Relaxed structures: P63/mmc BaAgSb(11-20) on R-3c Al2O3(0001)

1 cell of BaAgSb(11-20) on 4 of Al2O3(0001), with [1-100] along [10-10]; the film is strained by +3.1% and −2.0% in the plane and +0.0% along its normal. The learned potential PET-MAD placed the film on the substrate, for up to three pairs of terminations. DFT then relaxed up to 6 Å on each side of the interface, with the rest of the substrate held and the rest of the film rigid, and the same atoms of each slab alone.

The interface (20 Ag, 64 Al, 20 Ba, 96 O and 20 Sb atoms), relaxed in r2SCAN+rVV10:
220
Lattice="0 8.2256 0 -9.4981 0 0 0 0 53.76" pbc="T T F"
Al -4.748 2.742 6.812
Al 0.001 2.742 6.812
Al -7.123 6.855 6.812
Al -2.374 6.855 6.812
O -6.249 0.062 7.004
O -1.5 0.062 7.004
O -8.694 1.268 7.005
O -3.945 1.268 7.005
O -6.427 2.781 7.004
O -1.678 2.781 7.004
O -8.623 4.175 7.004
O -3.874 4.175 7.004
O -6.32 5.381 7.005
O -1.571 5.381 7.005
O -8.802 6.894 7.004
O -4.053 6.894 7.004
Al -7.123 1.37 7.887
Al -2.374 1.37 7.887
Al -4.749 5.483 7.887
Al 0 5.483 7.887
Al -4.749 0 8.15
Al 0 0 8.15
Al -7.123 4.112 8.15
Al -2.374 4.112 8.15
O -7.861 0.089 9.151
O -3.112 0.089 9.151
O -5.646 1.371 9.152
O -0.896 1.371 9.152
O -7.864 2.649 9.15
O -3.115 2.649 9.15
O -5.486 4.202 9.151
O -0.737 4.202 9.151
O -8.02 5.484 9.152
O -3.271 5.484 9.152
O -5.489 6.762 9.15
O -0.74 6.762 9.15
Al -4.749 2.741 10.026
Al 0 2.741 10.026
Al -7.123 6.854 10.026
Al -2.375 6.854 10.026
Al -7.124 1.371 10.482
Al -2.375 1.371 10.482
Al -4.749 5.484 10.482
Al 0 5.484 10.482
O -8.771 1.482 11.328
O -4.022 1.482 11.328
O -6.203 2.742 11.328
O -1.454 2.742 11.328
O -8.771 4.001 11.328
O -4.022 4.001 11.328
O -6.396 5.595 11.328
O -1.647 5.595 11.328
O -8.578 6.855 11.328
O -3.829 6.855 11.328
O -6.396 8.114 11.328
O -1.647 8.114 11.328
Al -4.749 0 12.166
Al 0 0 12.166
Al -7.124 4.113 12.166
Al -2.375 4.113 12.166
Al -4.749 2.742 12.649
Al 0 2.742 12.649
Al -7.124 6.855 12.649
Al -2.375 6.855 12.649
O -8.044 0 13.487
O -3.295 0 13.487
O -5.476 1.26 13.487
O -0.727 1.26 13.487
O -7.851 2.853 13.487
O -3.102 2.853 13.487
O -5.669 4.113 13.487
O -0.92 4.113 13.487
O -7.851 5.372 13.487
O -3.102 5.372 13.487
O -5.476 6.966 13.487
O -0.727 6.966 13.487
Al -7.124 1.371 14.325
Al -2.375 1.371 14.325
Al -4.749 5.484 14.325
Al 0 5.484 14.325
Al -4.749 0 14.808
Al 0 0 14.808
Al -7.124 4.113 14.808
Al -2.375 4.113 14.808
O -6.396 0.111 15.646
O -1.647 0.111 15.646
O -8.578 1.371 15.646
O -3.829 1.371 15.646
O -6.396 2.631 15.646
O -1.647 2.631 15.646
O -8.771 4.224 15.646
O -4.022 4.224 15.646
O -6.203 5.484 15.646
O -1.454 5.484 15.646
O -8.771 6.743 15.646
O -4.022 6.743 15.646
Al -4.749 2.742 16.484
Al 0 2.742 16.484
Al -7.124 6.855 16.484
Al -2.375 6.855 16.484
Al -7.124 1.371 16.966
Al -2.375 1.371 16.966
Al -4.749 5.484 16.966
Al 0 5.484 16.966
O -5.476 1.482 17.804
O -0.727 1.482 17.804
O -8.044 2.742 17.804
O -3.295 2.742 17.804
O -5.476 4.001 17.804
O -0.727 4.001 17.804
O -7.851 5.595 17.804
O -3.102 5.595 17.804
O -5.669 6.855 17.804
O -0.92 6.855 17.804
O -7.851 8.114 17.804
O -3.102 8.114 17.804
Al -0.001 0.002 18.645
Al -7.141 4.14 18.672
Al -2.342 4.112 18.667
Al -4.767 8.199 18.654
Al -4.753 2.752 18.999
Al -9.49 2.727 19.144
Al -7.132 6.86 19.144
Al -2.366 6.858 19.132
O -6.202 0.002 19.952
O -8.733 1.26 19.953
O -4.037 1.394 20.04
O -1.643 2.857 19.969
O -8.566 4.11 19.997
O -3.908 4.085 20.046
O -6.395 5.371 19.979
O -1.649 5.372 20.007
O -8.787 6.916 19.968
O -4.019 6.958 19.959
O -1.467 8.224 19.954
O -6.296 2.82 20.071
Al -7.157 1.333 21.035
Al -2.342 1.378 20.992
Al -9.475 5.477 20.989
Al -4.769 5.518 20.967
Al -9.49 8.183 21.227
Al -7.15 4.136 21.326
Al -2.318 4.131 21.309
Al -4.779 8.197 21.278
Al -4.753 2.691 21.55
O -0.865 1.274 22.036
O -7.931 0.058 22.077
O -3.18 0.103 22.051
O -5.636 1.31 22.101
O -3.103 2.738 22.112
O -5.515 4.174 22.136
O -5.447 6.771 22.105
O -7.873 2.71 22.176
O -0.729 4.178 22.178
O -7.961 5.481 22.214
O -3.198 5.468 22.217
O -0.704 6.779 22.171
Al -2.364 6.957 22.619
Al -0.044 2.625 22.65
Al -7.063 6.935 22.708
Ba -4.435 4.589 24.475
Ba -9.303 5.257 24.596
Ag -7.775 1.846 25.06
Sb -1.251 2.04 25.055
Sb -6.672 7.463 25.24
Ag -2.01 7.701 25.217
Ba -4.391 0.625 27.303
Sb -6.681 3.255 27.3
Ag -1.808 3.318 27.422
Ag -6.746 5.934 27.449
Sb -2.093 6.012 27.357
Ba -9.02 0.456 27.645
Ag -6.695 1.903 29.799
Sb -1.948 1.901 29.798
Ba -9.069 4.637 29.799
Ba -4.32 4.636 29.799
Sb -6.693 7.375 29.8
Ag -1.944 7.372 29.8
Ba -9.069 0.524 32.222
Ba -4.32 0.523 32.222
Sb -6.693 3.262 32.223
Ag -1.944 3.259 32.222
Ag -6.695 6.016 32.222
Sb -1.948 6.014 32.221
Ag -6.695 1.903 34.645
Sb -1.948 1.901 34.644
Ba -9.069 4.637 34.645
Ba -4.32 4.636 34.645
Sb -6.693 7.375 34.646
Ag -1.944 7.372 34.645
Ba -9.069 0.524 37.068
Ba -4.32 0.523 37.068
Sb -6.693 3.262 37.068
Ag -1.944 3.259 37.068
Ag -6.695 6.016 37.067
Sb -1.948 6.014 37.067
Ag -6.695 1.903 39.49
Sb -1.948 1.901 39.49
Ba -9.069 4.637 39.491
Ba -4.32 4.636 39.491
Sb -6.693 7.375 39.491
Ag -1.944 7.372 39.491
Ba -9.069 0.524 41.914
Ba -4.32 0.523 41.914
Sb -6.693 3.262 41.914
Ag -1.944 3.259 41.914
Ag -6.695 6.016 41.913
Sb -1.948 6.014 41.913
Ba -9.068 4.64 44.343
Ba -4.321 4.638 44.34
Sb -1.947 1.84 44.35
Ag -6.691 2.013 44.354
Ag -1.941 7.27 44.353
Sb -6.693 7.44 44.352
Ag -1.933 3.606 46.423
Ag -6.682 5.673 46.425
Ba -9.074 0.516 46.684
Ba -4.323 0.532 46.682
Sb -6.713 3.049 46.902
Sb -1.964 6.228 46.905

The strained slab of P63/mmc BaAgSb(11-20) alone (20 Ag, 20 Ba and 20 Sb atoms), relaxed in r2SCAN+rVV10:
60
Lattice="0 8.2256 0 -9.4981 0 0 0 0 35.84" pbc="T T F"
Sb -1.963 2.214 6.916
Sb -6.711 7.314 6.917
Ba -9.07 4.755 7.106
Ba -4.321 4.774 7.107
Ag -6.684 1.717 7.341
Ag -1.935 7.812 7.341
Ba -4.317 0.65 9.412
Ba -9.066 0.652 9.412
Ag -1.945 3.296 9.43
Sb -6.692 3.456 9.435
Sb -1.943 6.072 9.436
Ag -6.694 6.232 9.431
Ag -6.692 2.029 11.864
Sb -1.945 2.027 11.864
Ba -9.066 4.763 11.865
Ba -4.317 4.762 11.865
Sb -6.69 7.501 11.865
Ag -1.941 7.498 11.865
Ba -9.066 0.65 14.288
Ba -4.317 0.649 14.288
Sb -6.69 3.388 14.288
Ag -1.941 3.385 14.288
Ag -6.692 6.142 14.287
Sb -1.945 6.14 14.287
Ag -6.692 2.029 16.71
Sb -1.945 2.027 16.709
Ba -9.066 4.763 16.71
Ba -4.317 4.762 16.71
Sb -6.69 7.501 16.711
Ag -1.941 7.498 16.711
Ba -9.066 0.65 19.133
Ba -4.317 0.649 19.133
Sb -6.69 3.388 19.134
Ag -1.941 3.385 19.134
Ag -6.692 6.142 19.133
Sb -1.945 6.14 19.132
Ag -6.692 2.029 21.556
Sb -1.945 2.027 21.555
Ba -9.066 4.763 21.556
Ba -4.317 4.762 21.556
Sb -6.69 7.501 21.557
Ag -1.941 7.498 21.556
Ba -9.066 0.65 23.979
Ba -4.317 0.649 23.979
Sb -6.69 3.388 23.98
Ag -1.941 3.385 23.979
Ag -6.692 6.142 23.979
Sb -1.945 6.14 23.978
Sb -1.944 1.965 26.415
Ag -6.688 2.139 26.419
Ba -9.065 4.766 26.409
Ba -4.318 4.764 26.406
Ag -1.938 7.396 26.419
Sb -6.69 7.565 26.418
Ag -1.93 3.732 28.488
Ag -6.679 5.798 28.49
Ba -9.071 0.642 28.749
Ba -4.32 0.658 28.748
Sb -6.71 3.175 28.968
Sb -1.962 6.354 28.97
